Relaxed structures: In0.1875Ga0.8125Sb/Al0.875Ga0.125As0.0625Sb0.9375 on GaSb(001)

Each layer is strained to the substrate's lattice, and an alloy is one quasirandom cell.

A superlattice of the two layers (Al21As2Ga23In4Sb46), relaxed in r2SCAN:
96
Lattice="8.6394 0 0 0 8.6394 0 0 0 37.2239" pbc="T T T"
Ga 4.296 4.319 0.731
Ga 4.319 0.004 0.776
In 8.634 0.003 0.833
Ga 0.024 4.317 0.775
Sb 2.188 4.316 2.326
Sb 6.451 4.319 2.282
Sb 2.274 0.002 2.417
Sb 6.36 0 2.417
Ga 2.223 2.181 3.902
Ga 6.415 2.19 3.887
Ga 6.415 6.449 3.886
Ga 2.223 6.458 3.898
Sb 8.635 2.164 5.313
Sb 8.636 6.475 5.312
Sb 4.322 2.178 5.526
Sb 4.322 6.461 5.525
Ga 4.321 -0.001 7.072
In 8.636 -0.001 7.052
Ga 4.319 4.32 7.072
In 8.638 4.32 7.057
Sb 2.243 0 8.712
Sb 6.394 -0.001 8.711
Sb 2.257 4.319 8.689
Sb 6.381 4.319 8.689
Ga 2.211 2.177 10.233
Ga 6.428 2.176 10.228
Ga 2.211 6.461 10.233
Ga 6.428 6.463 10.228
Sb 8.636 2.246 11.687
Sb 8.635 6.392 11.686
Sb 4.323 2.163 11.836
Sb 4.324 6.476 11.835
Ga 8.631 4.32 13.326
In 0 8.638 13.322
Ga 4.33 4.32 13.376
Ga 4.32 8.638 13.364
Sb 2.151 4.321 14.878
Sb 6.489 4.32 14.928
Sb 2.237 8.638 14.96
Sb 6.403 8.639 14.966
Ga 2.173 2.18 16.441
Ga 2.173 6.458 16.448
Ga 6.468 2.153 16.486
Ga 6.468 6.485 16.487
Sb 0.023 2.134 17.989
Sb 4.297 2.156 18.016
Sb 0.02 6.504 17.996
Sb 4.3 6.482 18.022
Al 0.006 4.316 19.498
Al 4.314 4.316 19.54
Al 0.111 0.003 19.595
Al 4.211 0.003 19.596
Sb 6.48 0.007 21.042
As 2.162 0 21.052
Sb 2.149 4.32 21.064
Sb 6.491 4.312 21.06
Al 2.16 2.055 22.504
Al 2.161 6.584 22.507
Ga 6.482 2.153 22.592
Al 6.484 6.485 22.593
Sb 0.016 2.141 24.096
Sb 4.308 2.148 24.099
Sb 0.023 6.499 24.103
Sb 4.302 6.491 24.105
Al 0.013 4.318 25.639
Ga 4.308 4.317 25.641
Al 4.323 0.001 25.668
Al 8.638 0.002 25.667
Sb 2.159 0.002 27.208
Sb 6.482 0 27.213
Sb 2.166 4.319 27.202
Sb 6.474 4.32 27.206
Al 6.479 2.144 28.777
Al 2.162 2.16 28.753
Al 2.162 6.481 28.754
Al 6.478 6.495 28.777
Sb 0.017 2.14 30.323
Sb 4.304 2.13 30.319
Sb 0.014 6.5 30.327
Sb 4.306 6.511 30.322
Al 0.004 4.317 31.841
Al 4.316 4.318 31.812
Al 0.103 0.003 31.93
Al 4.218 0.003 31.936
As 2.158 0 33.38
Sb 6.483 0.01 33.393
Sb 2.177 4.321 33.367
Sb 6.462 4.316 33.366
Al 2.17 2.064 34.818
Al 2.172 6.576 34.824
Ga 6.463 2.173 34.922
Al 6.467 6.473 34.922
Sb 4.299 2.139 36.436
Sb 0.017 2.223 36.384
Sb 0.026 6.415 36.392
Sb 4.294 6.504 36.444
